Relaxed structures: CaLu2O4

In CaLu2O4, a fraction x of the Lu atoms was replaced by Y. Every composition used one cell of 14 atoms with 4 of these sites, and the atoms and the lattice relaxed.

CaLu2O4 (Cmcm), relaxed in r2SCAN (VASP):
{"group": "Cmcm", "cell": {"a": 3.241, "b": 10.778, "c": 10.771}, "sites": [["Ca", "4c", 0, 0.1132, 0.75], ["Lu", "8f", 0, 0.3676, 0.5738], ["O", "4a", 0, 0, 0], ["O", "4c", 0, 0.4622, 0.75], ["O", "8f", 0, 0.2671, 0.1128]]}

CaLu2O4 (Cmcm), relaxed in PBEsol (VASP):
{"group": "Cmcm", "cell": {"a": 3.224, "b": 10.717, "c": 10.705}, "sites": [["Ca", "4c", 0, 0.1127, 0.75], ["Lu", "8f", 0, 0.3675, 0.5739], ["O", "4a", 0, 0, 0], ["O", "4c", 0, 0.4629, 0.75], ["O", "8f", 0, 0.267, 0.1132]]}

Ca2YLu3O8 (Cm), relaxed in PBEsol (VASP):
{"group": "Cm", "cell": {"a": 10.769, "b": 3.238, "c": 10.733, "beta": 90.17}, "sites": [["Ca", "2a", 0.113, 0, 0.7471], ["Ca", "2a", 0.388, 0.5, 0.25], ["Lu", "2a", 0.132, 0.5, 0.0757], ["Lu", "2a", 0.1334, 0.5, 0.4261], ["Lu", "2a", 0.3686, 0, 0.5721], ["O", "2a", 0.0013, 0, 0.4999], ["O", "2a", 0.0365, 0.5, 0.2512], ["O", "2a", 0.2288, 0.5, 0.8872], ["O", "2a", 0.2352, 0.5, 0.6124], ["O", "2a", 0.2653, 0, 0.1147], ["O", "2a", 0.2668, 0, 0.3868], ["O", "2a", 0.4645, 0, 0.7476], ["O", "2a", 0.4998, 0.5, 0.0037], ["Y", "2a", 0.3668, 0, 0.9257]]}

CaYLuO4 (Cmc21), relaxed in PBEsol (VASP):
{"group": "Cmc2_1", "cell": {"a": 3.253, "b": 10.822, "c": 10.759}, "sites": [["Ca", "4a", 0, 0.1124, 0.7525], ["Lu", "4a", 0, 0.369, 0.9261], ["O", "4a", 0, 0.0012, 0.997], ["O", "4a", 0, 0.2633, 0.3861], ["O", "4a", 0, 0.2709, 0.1128], ["O", "4a", 0, 0.4652, 0.7513], ["Y", "4a", 0, 0.3661, 0.5744]]}

Ca2Y3LuO8 (Cm), relaxed in PBEsol (VASP):
{"group": "Cm", "cell": {"a": 10.877, "b": 3.268, "c": 10.786, "beta": 90.2}, "sites": [["Ca", "2a", 0.1127, 0, 0.2496], ["Ca", "2a", 0.3883, 0.5, 0.7524], ["Lu", "2a", 0.1318, 0.5, 0.9261], ["O", "2a", 0.0002, 0, 0.997], ["O", "2a", 0.001, 0, 0.5005], ["O", "2a", 0.0342, 0.5, 0.7524], ["O", "2a", 0.2314, 0.5, 0.1119], ["O", "2a", 0.2326, 0.5, 0.3864], ["O", "2a", 0.263, 0, 0.8862], ["O", "2a", 0.2691, 0, 0.6143], ["O", "2a", 0.4668, 0, 0.2489], ["Y", "2a", 0.1334, 0.5, 0.5761], ["Y", "2a", 0.3673, 0, 0.0726], ["Y", "2a", 0.3683, 0, 0.4256]]}

CaY2O4 (Cmcm), relaxed in r2SCAN (VASP):
{"group": "Cmcm", "cell": {"a": 3.302, "b": 11.0, "c": 10.889}, "sites": [["Ca", "4c", 0, 0.1127, 0.75], ["O", "4a", 0, 0, 0], ["O", "4c", 0, 0.4666, 0.75], ["O", "8f", 0, 0.2673, 0.1133], ["Y", "8f", 0, 0.3677, 0.5744]]}

CaY2O4 (Cmcm), relaxed in PBEsol (VASP):
{"group": "Cmcm", "cell": {"a": 3.283, "b": 10.932, "c": 10.81}, "sites": [["Ca", "4c", 0, 0.1121, 0.75], ["O", "4a", 0, 0, 0], ["O", "4c", 0, 0.4674, 0.75], ["O", "8f", 0, 0.267, 0.1135], ["Y", "8f", 0, 0.3676, 0.5743]]}
